Relaxed point defects in RbCu2TaSe4 (Ama2)

Each is one defect in a periodic cell, named by the atoms that it adds and removes. Nearby atoms may have rearranged, and its site needn't be the most stable one. Unless it was free, the lattice is the bulk crystal's, which may come from another functional.

Se in place of one Rb atom (Cu12Rb5Se25Ta6, charge -1), loosely relaxed in r2SCAN+rVV10:
48
Lattice="-7.6735 0 5.6625 0 9.5714 -2.8312 -7.6735 0 -11.325" pbc="T T T"
Se -7.79 7.68 -11.164
Ta -9.601 2.079 -9.888
Cu -5.798 7.619 -9.827
Cu -7.646 0.014 -9.746
Se -12.634 5.627 -8.775
Se -11.554 2.024 -8.458
Se -7.614 2.108 -8.513
Se -5.677 5.59 -8.464
Rb -9.247 5.977 -8.448
Se -13.462 9.461 -8.415
Se -5.752 9.535 -8.385
Cu -9.548 2.001 -7.064
Se -14.233 4.946 -7.13
Ta -13.501 7.38 -6.98
Ta -5.727 7.497 -7.013
Cu -11.55 9.539 -6.961
Cu -7.705 9.52 -6.944
Cu -3.835 9.56 -6.907
Se -9.613 0.027 -5.62
Rb -5.789 3.484 -5.632
Se -9.512 3.974 -5.631
Se -7.717 7.49 -5.616
Se -3.76 7.529 -5.592
Se -11.524 7.557 -5.593
Ta -9.609 2.042 -4.217
Cu -5.752 7.508 -4.2
Se -11.583 2.035 -2.826
Se -7.644 1.976 -2.783
Se -3.892 2.041 -2.796
Se -5.759 5.528 -2.787
Rb -9.669 6.027 -2.805
Rb -2.024 6.086 -2.76
Se -5.799 9.484 -2.799
Cu -9.63 2.003 -1.386
Cu -1.903 2.02 -1.393
Ta -5.765 7.481 -1.383
Cu -7.722 9.5 -1.303
Se -9.637 0.024 0.034
Se -1.902 0.057 0.046
Rb -5.805 3.428 0.045
Se -9.59 3.989 0.034
Se -2.045 4.009 0.006
Se -7.731 7.479 0.042
Se -3.778 7.583 -0.012
Ta -9.601 2.038 1.444
Cu -5.756 7.58 1.421
Cu -3.863 0.023 1.497
Se -7.631 1.951 2.832

Se in place of one Rb atom (Cu12Rb5Se25Ta6, charge -3), loosely relaxed in r2SCAN+rVV10:
48
Lattice="-7.6735 0 5.6625 0 9.5714 -2.8312 -7.6735 0 -11.325" pbc="T T T"
Cu -7.618 9.526 -12.557
Se -7.643 7.443 -11.362
Se -7.401 3.621 -11.14
Ta -9.197 2.307 -10.075
Cu -5.693 7.425 -9.929
Rb -9.513 5.836 -8.754
Se -11.322 2.254 -8.577
Se -13.267 5.629 -8.576
Se -5.678 5.487 -8.483
Se -5.771 9.413 -8.531
Se -13.372 9.57 -8.428
Se -7.479 1.823 -8.242
Cu -9.516 1.977 -7.092
Ta -5.707 7.428 -7.089
Ta -13.335 7.507 -7.102
Cu -3.822 9.483 -7.114
Cu -7.675 9.487 -6.994
Rb -5.776 3.445 -5.657
Se -9.411 4.009 -5.661
Se -11.373 7.528 -5.665
Se -7.668 7.468 -5.655
Se -3.721 7.509 -5.698
Se -9.593 0.022 -5.63
Ta -9.544 2.063 -4.279
Cu -5.684 7.622 -4.255
Cu -11.475 0.019 -4.106
Se -3.977 1.901 -2.95
Se -11.527 2.117 -2.898
Se -7.579 1.97 -2.843
Se -5.582 5.652 -2.821
Rb -9.586 6.056 -2.835
Rb -1.554 5.729 -2.549
Cu -9.59 2.026 -1.46
Cu -2.038 2.178 -1.493
Ta -5.613 7.627 -1.433
Se -3.028 3.935 -0.155
Se -9.555 0.021 -0.082
Se -5.648 0.059 -0.015
Se -1.749 0.165 -0.021
Rb -6.21 3.575 0.024
Se -9.74 3.999 -0.016
Se -7.613 7.602 -0.05
Se -3.67 7.756 -0.025
Cu -7.629 0.052 1.414
Ta -9.652 2.019 1.372
Cu -5.641 7.655 1.4
Cu -3.67 0.218 1.471
Se -7.689 2.072 2.764

Se in place of one Rb atom (Cu12Rb5Se25Ta6, charge -2, atomic moments summing to 0.6 μB), loosely relaxed in r2SCAN+rVV10:
48
Lattice="-7.6735 0 5.6625 0 9.5714 -2.8312 -7.6735 0 -11.325" pbc="T T T"
Cu -7.6 9.525 -12.625
Se -7.651 7.472 -11.37
Se -7.661 3.949 -10.794
Ta -9.331 2.234 -9.97
Cu -5.696 7.449 -9.941
Se -13.342 5.595 -8.559
Rb -9.608 5.965 -8.62
Se -11.384 2.217 -8.548
Se -5.599 5.514 -8.486
Se -5.742 9.428 -8.545
Se -13.355 9.55 -8.467
Se -7.469 1.825 -8.336
Cu -9.485 1.951 -7.117
Ta -5.678 7.447 -7.094
Ta -13.348 7.498 -7.109
Cu -3.793 9.486 -7.125
Cu -7.638 9.493 -7.008
Se -9.552 0.011 -5.658
Rb -5.75 3.455 -5.678
Se -9.387 3.973 -5.694
Se -11.378 7.526 -5.687
Se -7.651 7.468 -5.671
Se -3.698 7.533 -5.688
Ta -9.516 2.046 -4.285
Cu -5.672 7.594 -4.263
Cu -11.451 0.006 -4.147
Se -3.974 1.918 -2.988
Se -11.493 2.085 -2.9
Rb -9.597 6.044 -2.866
Se -7.555 1.964 -2.849
Se -5.594 5.621 -2.826
Rb -1.708 5.998 -2.723
Cu -9.549 2.018 -1.458
Cu -2.068 2.022 -1.499
Ta -5.641 7.585 -1.432
Se -2.783 3.939 -0.246
Se -9.514 0.026 -0.066
Se -5.685 0.018 -0.014
Se -1.806 0.129 0.015
Rb -6.055 3.528 0.045
Se -9.659 4.001 -0.029
Se -7.63 7.562 -0.042
Se -3.69 7.71 -0.027
Ta -9.623 2.029 1.365
Cu -5.66 7.608 1.398
Cu -7.625 0.037 1.476
Cu -3.751 0.175 1.477
Se -7.698 2.059 2.824

Se in place of one Cu atom (Cu11Rb6Se25Ta6, charge +3), loosely relaxed in r2SCAN+rVV10:
48
Lattice="-7.6735 0 5.6625 0 9.5714 -2.8312 -7.6735 0 -11.325" pbc="T T T"
Se -7.917 8.864 -11.85
Se -7.584 6.621 -11.149
Ta -9.659 2.207 -9.918
Cu -5.685 7.447 -9.902
Se -13.264 9.551 -8.667
Se -7.685 2.369 -8.565
Se -5.802 9.468 -8.552
Se -11.607 2.051 -8.508
Se -5.566 5.53 -8.481
Se -13.361 5.648 -8.526
Rb -9.695 6.073 -8.422
Cu -9.624 2.226 -7.108
Ta -5.739 7.483 -7.092
Ta -13.497 7.602 -7.135
Se -9.564 0.164 -5.753
Se -11.501 7.635 -5.75
Rb -13.352 3.479 -5.721
Rb -5.785 3.504 -5.664
Se -7.714 7.545 -5.694
Se -3.781 7.618 -5.684
Se -9.649 4.122 -5.622
Cu -3.847 0.009 -4.271
Cu -11.494 0.053 -4.268
Ta -9.584 2.142 -4.277
Cu -5.741 7.562 -4.277
Cu -7.7 0.001 -4.19
Rb -1.969 6.08 -2.965
Se -11.55 1.999 -2.866
Se -7.609 2.026 -2.875
Se -3.91 1.985 -2.894
Se -5.709 5.581 -2.875
Se -5.735 9.532 -2.866
Rb -9.496 6.118 -2.794
Cu -9.575 2.018 -1.479
Cu -1.959 2.073 -1.467
Ta -5.699 7.511 -1.461
Se -9.634 3.994 -0.069
Se -2.252 4.021 -0.121
Se -3.692 7.569 -0.099
Se -9.562 0.067 -0.044
Rb -5.899 3.552 -0.014
Se -7.628 7.586 -0.002
Se -1.788 0.131 0.105
Ta -9.609 2.081 1.364
Cu -5.599 7.588 1.369
Cu -7.638 0.034 1.492
Cu -3.801 0.039 1.45
Se -7.66 2.041 2.823

Se in place of one Cu atom (Cu11Rb6Se25Ta6, charge +1), loosely relaxed in r2SCAN+rVV10:
48
Lattice="-7.6735 0 5.6625 0 9.5714 -2.8312 -7.6735 0 -11.325" pbc="T T T"
Se -7.708 8.86 -11.412
Se -7.611 6.444 -11.175
Ta -9.559 2.102 -9.953
Cu -5.979 7.735 -9.95
Se -7.578 2.183 -8.551
Se -13.514 5.65 -8.565
Se -5.619 5.69 -8.588
Se -11.52 2.053 -8.547
Rb -9.838 6.077 -8.444
Cu -9.539 2.126 -7.121
Ta -13.557 7.627 -7.145
Ta -5.739 7.552 -7.088
Cu -7.729 9.565 -6.989
Se -13.445 0.006 -5.78
Rb -13.257 3.471 -5.769
Se -9.601 0.12 -5.696
Rb -5.773 3.595 -5.684
Se -9.563 4.069 -5.666
Se -7.725 7.513 -5.71
Se -3.776 7.586 -5.698
Se -11.587 7.659 -5.749
Se -5.777 0.024 -5.626
Cu -11.583 0.093 -4.275
Ta -9.584 2.115 -4.271
Cu -5.756 7.57 -4.283
Cu -3.804 0.024 -4.234
Rb -2 6.09 -2.954
Se -7.61 2.036 -2.862
Se -3.889 2.049 -2.911
Se -11.566 2.088 -2.874
Se -5.713 5.588 -2.878
Se -5.713 9.542 -2.873
Rb -9.495 6.105 -2.83
Cu -1.921 1.941 -1.485
Cu -9.587 2.023 -1.471
Ta -5.701 7.529 -1.457
Se -2.083 3.953 -0.15
Se -9.596 4.01 -0.073
Se -3.71 7.56 -0.076
Se -9.556 0.061 -0.042
Rb -5.799 3.551 -0.015
Se -7.661 7.561 -0.045
Se -1.789 0.073 0.056
Cu -3.778 0.019 1.434
Ta -9.575 2.084 1.356
Cu -5.655 7.607 1.38
Cu -7.636 0.011 1.451
Se -7.62 2.039 2.781

Se in place of one Ta atom (Cu12Rb6Se25Ta5, charge +1), loosely relaxed in r2SCAN+rVV10:
48
Lattice="-7.6735 0 5.6625 0 9.5714 -2.8312 -7.6735 0 -11.325" pbc="T T T"
Cu -7.69 9.547 -12.66
Se -7.701 7.518 -11.335
Ta -9.584 2.074 -9.931
Cu -5.786 7.652 -9.794
Se -5.692 5.457 -8.596
Se -11.543 2.032 -8.51
Se -7.606 2.025 -8.538
Se -13.343 5.557 -8.495
Rb -9.486 6.05 -8.489
Se -13.426 9.481 -8.489
Cu -9.554 2.025 -7.098
Se -5.678 7.333 -7.128
Ta -13.397 7.48 -7.063
Cu -7.617 9.53 -7.027
Cu -11.495 9.565 -7.012
Cu -4.012 9.556 -7.024
Se -5.808 0.196 -5.816
Se -9.556 0.051 -5.678
Rb -13.404 3.434 -5.729
Rb -5.758 3.618 -5.661
Se -9.55 4.004 -5.69
Se -7.786 7.522 -5.704
Se -11.47 7.608 -5.597
Se -3.707 7.635 -5.554
Ta -9.549 2.075 -4.268
Cu -5.809 7.54 -4.305
Se -11.531 2.042 -2.885
Se -5.775 5.57 -2.857
Se -7.608 2.002 -2.827
Se -3.905 2.065 -2.837
Rb -9.614 6.039 -2.805
Rb -1.923 6.045 -2.821
Se -5.809 9.5 -2.829
Cu -9.58 2.01 -1.428
Cu -1.906 2.027 -1.441
Ta -5.774 7.486 -1.424
Cu -7.752 9.523 -1.359
Se -9.707 0.041 0.013
Se -1.934 0.054 -0.009
Rb -5.751 3.507 0.003
Se -9.586 3.995 -0.025
Se -1.893 4.002 -0.03
Se -7.744 7.519 -0.003
Se -3.803 7.542 -0.019
Ta -9.632 2.075 1.408
Cu -5.771 7.525 1.408
Cu -3.87 0.001 1.489
Se -7.641 1.992 2.783

Se in place of one Ta atom (Cu12Rb6Se25Ta5, charge -1), loosely relaxed in r2SCAN+rVV10:
48
Lattice="-7.6735 0 5.6625 0 9.5714 -2.8312 -7.6735 0 -11.325" pbc="T T T"
Cu -7.696 9.556 -12.655
Se -7.736 7.529 -11.328
Ta -9.599 2.068 -9.936
Cu -5.79 7.626 -9.792
Se -11.562 2.025 -8.518
Se -7.623 2.041 -8.539
Se -5.762 5.524 -8.524
Se -13.434 5.554 -8.503
Se -13.435 9.492 -8.48
Rb -9.405 6.071 -8.431
Cu -9.578 1.988 -7.101
Ta -13.44 7.485 -7.066
Cu -7.536 9.503 -7.061
Cu -3.963 9.519 -7.073
Se -5.749 7.509 -7
Cu -11.484 9.527 -7.015
Se -5.753 0.207 -5.864
Se -9.559 0.023 -5.674
Rb -5.77 3.608 -5.672
Se -9.609 3.972 -5.68
Se -11.49 7.523 -5.652
Rb -13.39 3.487 -5.648
Se -7.878 7.595 -5.569
Se -3.613 7.629 -5.571
Cu -5.75 7.564 -4.388
Ta -9.566 2.027 -4.266
Se -11.534 1.998 -2.86
Se -7.598 2.003 -2.866
Se -3.903 2.033 -2.872
Se -5.734 5.582 -2.886
Rb -1.931 6.049 -2.832
Rb -9.76 6.058 -2.786
Se -5.769 9.502 -2.841
Cu -9.548 2 -1.432
Cu -1.925 2.023 -1.45
Ta -5.756 7.494 -1.446
Cu -3.85 9.565 -1.351
Cu -7.695 9.541 -1.348
Se -9.604 0.039 -0.007
Se -1.926 0.053 -0.015
Rb -5.782 3.499 -0.02
Se -9.57 3.985 -0.02
Se -1.924 4.005 -0.029
Se -7.733 7.495 -0.037
Se -3.796 7.534 -0.017
Ta -9.604 2.043 1.398
Cu -5.78 7.537 1.401
Se -7.622 2.006 2.806

Se in place of one Ta atom (Cu12Rb6Se25Ta5, charge -3), loosely relaxed in r2SCAN+rVV10:
48
Lattice="-7.6735 0 5.6625 0 9.5714 -2.8312 -7.6735 0 -11.325" pbc="T T T"
Se -7.761 7.584 -11.381
Cu -7.724 0.018 -9.885
Ta -9.609 2.121 -9.948
Cu -5.771 7.555 -9.912
Se -5.757 5.371 -8.841
Se -7.634 2.058 -8.577
Se -5.742 9.534 -8.556
Se -11.564 2.06 -8.523
Se -13.517 5.563 -8.545
Se -13.443 9.526 -8.521
Rb -9.118 6.176 -8.373
Cu -9.571 2.016 -7.109
Ta -13.465 7.509 -7.107
Cu -11.482 9.548 -7.058
Cu -7.564 9.515 -6.996
Cu -3.916 9.554 -7.005
Se -5.748 6.555 -6.553
Rb -13.322 3.422 -5.763
Se -11.482 7.522 -5.752
Se -9.531 0.05 -5.68
Rb -5.757 3.285 -5.745
Se -9.576 3.997 -5.684
Se -7.859 7.648 -5.467
Se -3.626 7.699 -5.484
Ta -9.54 2.043 -4.268
Cu -5.742 7.673 -4.268
Se -11.509 1.994 -2.869
Se -7.573 2.031 -2.864
Se -3.906 2.093 -2.879
Rb -2.004 6.104 -2.88
Se -5.72 5.613 -2.832
Rb -9.987 6.182 -2.811
Cu -9.52 2.016 -1.438
Cu -1.95 2.127 -1.445
Ta -5.754 7.536 -1.43
Se -9.574 4.019 -0.05
Se -5.772 0.007 0.03
Se -9.608 0.08 0.012
Se -1.961 0.123 -0.05
Rb -5.812 3.519 -0.045
Se -1.937 4.092 -0.003
Se -7.743 7.531 -0.042
Se -3.783 7.573 -0.003
Ta -9.612 2.088 1.392
Cu -5.787 7.555 1.387
Cu -7.701 0.012 1.493
Cu -3.851 0.028 1.489
Se -7.634 2.056 2.815

Se in place of one Ta atom (Cu12Rb6Se25Ta5, charge -5), loosely relaxed in r2SCAN+rVV10:
48
Lattice="-7.6735 0 5.6625 0 9.5714 -2.8312 -7.6735 0 -11.325" pbc="T T T"
Se -7.722 7.627 -11.355
Cu -7.67 0.071 -9.861
Ta -9.558 2.149 -9.916
Cu -5.74 7.5 -9.854
Se -5.598 5.269 -8.913
Se -13.539 5.575 -8.591
Se -13.426 9.523 -8.565
Se -11.536 2.096 -8.514
Se -7.592 2.119 -8.534
Se -5.767 9.5 -8.496
Rb -9.289 6.18 -8.424
Cu -9.559 2.023 -7.077
Ta -13.477 7.515 -7.137
Cu -11.46 9.501 -7.1
Cu -7.534 9.489 -6.856
Cu -3.977 9.522 -6.923
Se -6.65 6.212 -6.643
Rb -13.352 3.403 -5.814
Se -11.507 7.486 -5.779
Se -9.47 0.04 -5.656
Rb -5.596 3.283 -5.726
Se -9.689 3.988 -5.641
Se -3.429 7.845 -5.335
Se -8.028 7.869 -5.101
Cu -5.672 7.414 -4.6
Ta -9.552 2.033 -4.25
Se -11.521 1.921 -2.861
Se -7.582 2.115 -2.855
Se -5.589 5.546 -2.877
Rb -1.951 6.143 -2.896
Se -3.868 2.126 -2.827
Rb -10.129 6.289 -2.653
Ta -5.689 7.543 -1.579
Cu -9.536 2.028 -1.42
Cu -1.88 2.13 -1.429
Se -7.68 7.521 -0.175
Se -5.718 0.013 -0.058
Rb -5.81 3.504 -0.073
Se -3.753 7.6 -0.071
Se -1.921 0.148 -0.022
Se -9.551 4.038 -0.027
Se -1.87 4.104 -0.011
Se -9.643 0.12 0.057
Cu -5.772 7.556 1.299
Cu -7.639 0.049 1.421
Ta -9.595 2.105 1.427
Cu -3.854 0.098 1.469
Se -7.576 2.052 2.802

Se in place of one Ta atom (Cu12Rb6Se25Ta5, charge -2, atomic moments summing to 0.7 μB), relaxed in r2SCAN+rVV10:
48
Lattice="-7.6735 0 5.6625 0 9.5714 -2.8312 -7.6735 0 -11.325" pbc="T T T"
Se -7.751 7.58 -11.374
Cu -7.704 0.029 -9.861
Ta -9.604 2.122 -9.942
Cu -5.764 7.585 -9.9
Se -5.745 5.455 -8.788
Se -7.625 2.075 -8.566
Se -5.741 9.547 -8.603
Se -11.558 2.069 -8.515
Se -13.518 5.565 -8.541
Se -13.439 9.525 -8.514
Rb -9.21 6.153 -8.411
Cu -9.566 2.03 -7.105
Ta -13.461 7.507 -7.109
Cu -7.532 9.528 -7.063
Cu -3.954 9.567 -7.063
Cu -11.487 9.55 -7.05
Se -5.747 6.457 -6.493
Se -9.546 0.056 -5.687
Rb -5.76 3.249 -5.681
Rb -13.34 3.445 -5.743
Se -9.569 4.001 -5.671
Se -11.475 7.515 -5.749
Se -7.785 7.666 -5.569
Se -3.7 7.699 -5.589
Ta -9.549 2.042 -4.266
Cu -5.738 7.666 -4.222
Se -11.521 2.001 -2.869
Se -7.585 2.009 -2.862
Se -3.9 2.066 -2.868
Rb -2.007 6.118 -2.888
Se -5.734 5.614 -2.827
Rb -9.888 6.16 -2.831
Cu -9.538 2.019 -1.439
Cu -1.934 2.102 -1.441
Ta -5.759 7.539 -1.412
Se -5.767 0.009 0.045
Se -9.605 0.075 0.002
Se -1.945 0.113 -0.027
Rb -5.804 3.527 -0.035
Se -9.599 4.016 -0.046
Se -1.943 4.078 -0.017
Se -7.751 7.541 -0.028
Se -3.786 7.57 0.006
Ta -9.614 2.082 1.392
Cu -5.788 7.558 1.393
Cu -7.706 0.013 1.496
Cu -3.843 0.029 1.506
Se -7.634 2.059 2.807

Se in place of one Ta atom (Cu12Rb6Se25Ta5, charge -4, atomic moments summing to 0.7 μB), loosely relaxed in r2SCAN+rVV10:
48
Lattice="-7.6735 0 5.6625 0 9.5714 -2.8312 -7.6735 0 -11.325" pbc="T T T"
Se -7.739 7.602 -11.367
Cu -7.692 0.046 -9.859
Ta -9.577 2.139 -9.936
Cu -5.746 7.521 -9.882
Se -5.681 5.295 -8.929
Se -13.527 5.574 -8.567
Se -11.553 2.073 -8.534
Se -7.614 2.093 -8.549
Se -13.437 9.532 -8.537
Se -5.757 9.496 -8.51
Rb -9.094 6.199 -8.35
Cu -9.57 2.035 -7.098
Ta -13.467 7.517 -7.119
Cu -11.474 9.541 -7.074
Cu -7.56 9.525 -6.921
Cu -3.944 9.501 -6.943
Se -6.292 6.328 -6.606
Rb -13.359 3.4 -5.827
Se -11.493 7.518 -5.766
Se -9.507 0.064 -5.669
Rb -5.674 3.239 -5.712
Se -9.649 4.013 -5.666
Se -3.483 7.767 -5.39
Se -7.967 7.803 -5.241
Cu -5.678 7.607 -4.468
Ta -9.557 2.06 -4.264
Se -11.52 1.976 -2.868
Se -7.59 2.097 -2.865
Se -5.648 5.587 -2.856
Rb -1.975 6.125 -2.89
Se -5.73 9.541 -2.875
Se -3.884 2.089 -2.844
Rb -10.117 6.238 -2.704
Ta -5.71 7.527 -1.489
Cu -9.537 2.021 -1.429
Cu -1.901 2.13 -1.441
Rb -5.814 3.501 -0.06
Se -7.705 7.527 -0.105
Se -9.627 0.089 0.025
Se -1.923 0.14 -0.038
Se -9.591 4.016 -0.031
Se -1.898 4.101 -0.011
Se -3.763 7.601 -0.023
Cu -7.656 0.016 1.429
Ta -9.612 2.078 1.406
Cu -5.78 7.569 1.355
Cu -3.842 0.057 1.46
Se -7.602 2.038 2.788

Se in place of one Ta atom (Cu12Rb6Se25Ta5, charge +2, atomic moments summing to 0.8 μB), loosely relaxed in r2SCAN+rVV10:
48
Lattice="-7.6735 0 5.6625 0 9.5714 -2.8312 -7.6735 0 -11.325" pbc="T T T"
Se -7.824 7.621 -11.349
Ta -9.577 2.091 -9.899
Cu -7.636 0.046 -9.84
Cu -5.992 7.581 -9.789
Se -6.442 5.312 -8.883
Se -11.539 2.009 -8.486
Se -7.61 2.037 -8.482
Se -13.542 5.553 -8.463
Rb -9.867 6.041 -8.434
Se -13.355 9.465 -8.443
Se -5.231 6.914 -7.641
Cu -9.556 1.989 -7.062
Cu -3.994 9.503 -7.098
Ta -13.473 7.469 -7.023
Cu -11.462 9.486 -6.897
Se -7.011 7.508 -6.117
Se -5.777 0.155 -5.842
Rb -13.289 3.341 -5.786
Rb -5.771 3.645 -5.7
Se -9.531 0.012 -5.603
Se -9.557 3.971 -5.646
Se -11.554 7.462 -5.542
Se -3.66 7.895 -5.438
Cu -7.534 0.058 -4.219
Ta -9.562 2.047 -4.218
Cu -5.642 7.645 -4.196
Se -3.928 2.071 -2.866
Se -5.888 5.65 -2.874
Se -11.537 1.995 -2.825
Se -7.596 1.986 -2.796
Rb -1.984 6.04 -2.818
Rb -9.475 6.052 -2.821
Se -5.783 9.564 -2.76
Cu -9.574 2.01 -1.403
Cu -1.971 2.078 -1.412
Ta -5.824 7.533 -1.375
Cu -3.816 9.545 -1.318
Se -9.63 0.057 0.033
Se -1.908 0.088 0.005
Rb -5.719 3.555 0.023
Se -9.614 4.018 -0.043
Se -1.87 4.034 0.021
Se -3.836 7.509 -0.004
Se -7.771 7.603 0.069
Ta -9.634 2.109 1.41
Cu -5.773 7.518 1.452
Cu -7.725 0.031 1.553
Se -7.673 2.079 2.825

Rb in place of one Se atom (Cu12Rb7Se23Ta6, charge +1), loosely relaxed in r2SCAN+rVV10:
48
Lattice="-7.6735 0 5.6625 0 9.5714 -2.8312 -7.6735 0 -11.325" pbc="T T T"
Se -7.688 7.626 -11.4
Cu -5.723 7.016 -10.2
Cu -7.67 0.102 -9.983
Ta -9.72 2.093 -9.979
Se -7.619 2.252 -8.798
Se -13.461 5.627 -8.557
Rb -9.51 6.027 -8.553
Se -5.579 5.538 -8.466
Se -11.513 1.983 -8.37
Ta -13.388 7.577 -7.178
Cu -11.312 9.57 -7.171
Cu -9.376 1.976 -7.14
Rb -5.71 0.506 -6.906
Ta -5.711 7.366 -6.856
Rb -13.414 3.539 -5.808
Se -11.391 7.524 -5.784
Se -13.343 0.025 -5.725
Se -9.221 3.973 -5.736
Se -9.159 0.015 -5.645
Se -7.729 7.47 -5.597
Rb -5.684 3.835 -5.471
Se -3.81 7.498 -5.452
Ta -9.321 2.054 -4.303
Cu -5.829 7.509 -4.107
Cu -7.145 0.035 -3.996
Cu -4.391 0.043 -4.037
Se -11.431 2.141 -3.143
Se -4.105 2.092 -2.84
Rb -9.582 6.034 -2.808
Rb -1.949 6.04 -2.803
Se -5.911 9.52 -2.753
Se -10.009 9.565 -2.771
Se -7.557 1.993 -2.664
Se -5.872 5.547 -2.671
Cu -2.11 2.013 -1.456
Cu -9.692 1.941 -1.444
Cu -7.938 9.498 -1.359
Ta -5.862 7.526 -1.333
Se -2.246 4.008 -0.074
Se -2.019 0.053 -0.016
Se -9.762 3.951 -0.05
Se -3.841 7.555 0.009
Rb -5.9 3.468 0.123
Se -7.846 7.546 0.066
Ta -9.827 2.038 1.397
Cu -5.823 7.616 1.396
Cu -3.918 0.004 1.538
Se -7.835 1.983 2.772

Rb in place of one Se atom (Cu12Rb7Se23Ta6, charge -1), loosely relaxed in r2SCAN+rVV10:
48
Lattice="-7.6735 0 5.6625 0 9.5714 -2.8312 -7.6735 0 -11.325" pbc="T T T"
Se -7.644 7.651 -11.273
Ta -9.73 2.09 -9.99
Cu -7.684 0.052 -9.937
Cu -5.765 7.245 -9.789
Se -7.679 2.225 -8.771
Se -13.465 5.597 -8.532
Rb -9.413 6.051 -8.52
Se -13.357 9.56 -8.525
Se -11.571 1.971 -8.429
Se -5.621 5.177 -8.438
Cu -9.469 1.942 -7.138
Ta -5.733 7.291 -7.134
Ta -13.408 7.544 -7.117
Cu -11.326 9.528 -7.121
Rb -5.718 0.627 -6.85
Rb -13.378 3.554 -5.768
Se -9.248 3.938 -5.736
Se -7.729 7.414 -5.738
Se -9.203 0.003 -5.646
Se -3.788 7.425 -5.648
Se -11.509 7.587 -5.605
Rb -5.68 3.816 -5.392
Ta -9.321 2.018 -4.295
Cu -5.801 7.492 -4.252
Cu -7.016 0.049 -3.955
Cu -4.48 0.051 -3.963
Se -11.424 2.136 -3.144
Rb -9.691 6.044 -2.879
Se -5.906 9.504 -2.855
Se -4.04 2.103 -2.798
Rb -1.961 6.113 -2.832
Se -7.557 2.002 -2.658
Se -5.885 5.569 -2.708
Cu -2.019 2.062 -1.455
Cu -9.68 1.977 -1.441
Ta -5.863 7.545 -1.388
Cu -7.905 9.529 -1.415
Se -2.197 4.042 -0.06
Se -1.997 0.066 -0.046
Se -9.733 3.982 -0.026
Se -7.831 7.57 0.023
Se -3.853 7.577 -0.028
Se -9.982 0.046 0.062
Rb -5.891 3.49 0.096
Cu -3.934 0.009 1.448
Ta -9.786 2.06 1.414
Cu -5.822 7.591 1.394
Se -7.759 1.998 2.757

Rb in place of one Se atom (Cu12Rb7Se23Ta6, charge +2, atomic moments summing to 0.7 μB), relaxed in r2SCAN+rVV10:
48
Lattice="-7.6735 0 5.6625 0 9.5714 -2.8312 -7.6735 0 -11.325" pbc="T T T"
Cu -7.912 9.302 -13.03
Se -7.75 7.649 -11.345
Se -9.027 3.848 -11.16
Ta -9.74 1.871 -10.058
Cu -5.76 7.601 -9.908
Se -11.693 1.995 -8.666
Se -5.813 5.549 -8.563
Rb -9.685 6.138 -8.571
Se -13.403 5.703 -8.495
Se -5.725 9.506 -8.395
Rb -6.866 1.905 -7.901
Ta -5.79 7.451 -7.074
Ta -13.408 7.628 -7.068
Cu -10.031 1.961 -7.042
Cu -7.701 9.499 -6.976
Cu -3.821 9.565 -6.892
Se -9.305 3.926 -5.923
Rb -13.114 3.663 -5.816
Se -9.614 0.041 -5.69
Se -7.793 7.452 -5.717
Se -11.456 7.705 -5.652
Se -13.497 0.094 -5.649
Se -3.852 7.471 -5.63
Rb -5.253 3.86 -5.459
Ta -9.419 2.094 -4.339
Cu -11.529 0.158 -4.176
Cu -5.873 7.465 -4.247
Se -2.139 9.552 -3.06
Se -7.505 1.982 -2.89
Se -11.382 2.246 -2.936
Rb -9.624 6.08 -2.861
Se -5.883 9.45 -2.882
Se -3.816 2.106 -2.816
Se -5.968 5.529 -2.771
Rb -1.958 5.928 -2.707
Cu -9.455 2.039 -1.462
Cu -1.787 2.077 -1.475
Ta -5.885 7.484 -1.397
Cu -3.977 9.484 -1.441
Cu -7.752 9.529 -1.347
Se -9.647 0.069 -0.012
Rb -5.837 3.516 0.007
Se -9.433 4.015 -0.04
Se -3.886 7.542 -0.015
Se -7.834 7.56 0.043
Ta -9.547 2.079 1.383
Cu -5.855 7.673 1.426
Se -7.556 2.009 2.757

Cu in place of one Se atom (Cu13Rb6Se23Ta6, charge +1), loosely relaxed in r2SCAN+rVV10:
48
Lattice="-7.6735 0 5.6625 0 9.5714 -2.8312 -7.6735 0 -11.325" pbc="T T T"
Cu -7.701 9.457 -13.01
Se -7.692 7.681 -11.327
Se -9.032 3.883 -11.097
Ta -9.602 1.883 -9.897
Cu -5.681 7.652 -9.933
Se -11.634 2.098 -8.645
Se -5.724 5.643 -8.563
Se -13.386 9.554 -8.587
Se -13.402 5.616 -8.457
Rb -9.605 6.13 -8.532
Cu -8.386 0.474 -8.011
Cu -9.742 2.189 -7.099
Ta -13.358 7.585 -7.094
Ta -5.744 7.559 -7.106
Se -9.52 0.135 -5.721
Rb -13.228 3.529 -5.68
Rb -5.623 3.598 -5.682
Se -9.527 4.081 -5.73
Se -7.734 7.563 -5.722
Se -3.798 7.586 -5.671
Se -11.391 7.66 -5.695
Se -5.73 0.033 -5.644
Ta -9.526 2.147 -4.28
Cu -5.792 7.545 -4.277
Cu -11.483 0.088 -4.226
Cu -7.658 0.054 -4.142
Cu -3.837 0.086 -4.102
Se -11.518 2.1 -2.896
Se -5.851 5.568 -2.87
Se -5.836 9.507 -2.858
Se -7.586 2.091 -2.847
Se -3.824 2.155 -2.787
Rb -9.603 6.138 -2.827
Rb -1.974 5.962 -2.724
Cu -9.564 2.068 -1.437
Cu -1.785 2.123 -1.408
Ta -5.82 7.497 -1.443
Cu -3.928 9.553 -1.398
Se -2.045 0.045 -0.153
Se -3.819 7.531 -0.061
Se -9.619 0.111 0.015
Rb -5.847 3.563 -0.009
Se -9.571 4.053 -0.03
Se -7.767 7.537 0.005
Ta -9.567 2.127 1.411
Cu -5.781 7.541 1.39
Cu -7.713 0.001 1.508
Se -7.566 2.064 2.777
